Relaxed structures: P6222 NbSi2(10-11) on Fm-3m Cu(110)

3 cells of NbSi2(10-11) on 12 of Cu(110), with [01-1-1] along [3-3-4]; the film is strained by −0.5% and −2.6% in the plane and +0.8% along its normal. The learned potential PET-MAD placed the film on the substrate, for up to three pairs of terminations. DFT then relaxed up to 6 Å on each side of the interface, with the rest of the substrate held and the rest of the film rigid, and the same atoms of each slab alone.

The strained slab of P6222 NbSi2(10-11) alone (36 Nb and 72 Si atoms), relaxed in r2SCAN+rVV10:
108
Lattice="7.5718 7.1388 0 -7.5718 7.1388 0 0 0 26.88" pbc="T T F"
Si -1.591 4.279 6.7
Si 5.98 6.659 6.7
Si -1.591 9.039 6.7
Si 1.198 5.487 7.237
Si -6.373 7.866 7.237
Si 1.198 10.246 7.237
Nb 3.732 5.376 7.252
Nb -3.84 7.756 7.252
Nb 3.732 10.136 7.252
Nb -0.99 1.915 7.824
Nb -0.99 6.674 7.824
Nb -0.99 11.434 7.824
Si -3.135 5.346 8.236
Si 4.437 7.725 8.236
Si -3.135 10.105 8.236
Nb 1.901 3.079 8.356
Nb -5.671 5.459 8.356
Nb 1.901 7.838 8.356
Si -0.316 4.271 8.816
Si -0.316 9.03 8.816
Si -0.316 13.79 8.816
Si -2.47 3.133 9.509
Si 2.617 5.498 9.549
Si 5.102 5.513 9.509
Si -4.955 7.877 9.549
Si -2.47 7.892 9.509
Si 2.617 10.257 9.549
Si 0.485 1.904 10.155
Si 0.485 6.664 10.155
Si 0.485 11.423 10.155
Si -4.275 5.37 10.626
Si 3.297 7.75 10.626
Si -4.275 10.129 10.626
Nb -1.713 5.445 10.692
Nb 5.859 7.825 10.692
Nb -1.713 10.204 10.692
Nb 1.158 4.273 11.294
Nb -6.414 6.652 11.294
Nb 1.158 9.032 11.294
Si -0.984 2.998 11.911
Nb 4.029 5.442 11.872
Nb -3.543 7.822 11.872
Si -0.984 7.758 11.911
Nb 4.029 10.201 11.872
Si -0.984 12.517 11.911
Si 1.823 1.897 12.411
Si 1.823 6.656 12.411
Si 1.823 11.415 12.411
Si -0.318 0.737 13.037
Si -0.318 5.496 13.037
Si -0.318 10.255 13.037
Si -2.816 5.497 13.07
Si 4.755 7.877 13.07
Si -2.816 10.256 13.07
Si 2.611 4.276 13.694
Si -4.961 6.655 13.694
Si 2.611 9.035 13.694
Si -2.14 3.01 14.193
Nb 0.412 3.063 14.236
Si 5.432 5.389 14.193
Si -2.14 7.769 14.193
Nb 0.412 7.822 14.236
Nb 0.412 12.581 14.236
Nb -4.28 4.269 14.819
Nb 3.292 6.649 14.819
Nb -4.28 9.029 14.819
Nb -1.415 5.447 15.392
Si 1.146 5.381 15.411
Si -6.426 7.761 15.411
Nb 6.157 7.827 15.392
Si 1.146 10.14 15.411
Nb -1.415 10.206 15.392
Si 3.985 4.273 15.946
Si -3.586 6.653 15.946
Si 3.985 9.032 15.946
Si 1.828 3.131 16.547
Si -5.744 5.511 16.547
Si 1.828 7.89 16.547
Si -0.663 3.116 16.614
Si -0.663 7.875 16.614
Si -0.663 12.634 16.614
Si -2.771 4.273 17.245
Si 4.8 6.652 17.245
Si -2.771 9.032 17.245
Si -0.01 0.675 17.7
Si -0.01 5.434 17.7
Nb 2.531 5.453 17.679
Nb -5.041 7.833 17.679
Si -0.01 10.193 17.7
Nb 2.531 10.212 17.679
Nb -2.163 6.693 18.396
Nb 5.408 9.073 18.396
Nb -2.163 11.453 18.396
Si -4.281 5.307 18.763
Si 3.291 7.687 18.763
Si -4.281 10.066 18.763
Nb 0.778 3.083 18.898
Nb 0.778 7.842 18.898
Nb 0.778 12.601 18.898
Si -1.326 4.418 19.514
Si 6.246 6.797 19.514
Si -1.326 9.177 19.514
Si 1.036 5.482 20.043
Si -6.536 7.861 20.043
Si 1.036 10.241 20.043
Si 3.315 4.74 20.171
Si -4.257 7.119 20.171
Si 3.315 9.499 20.171
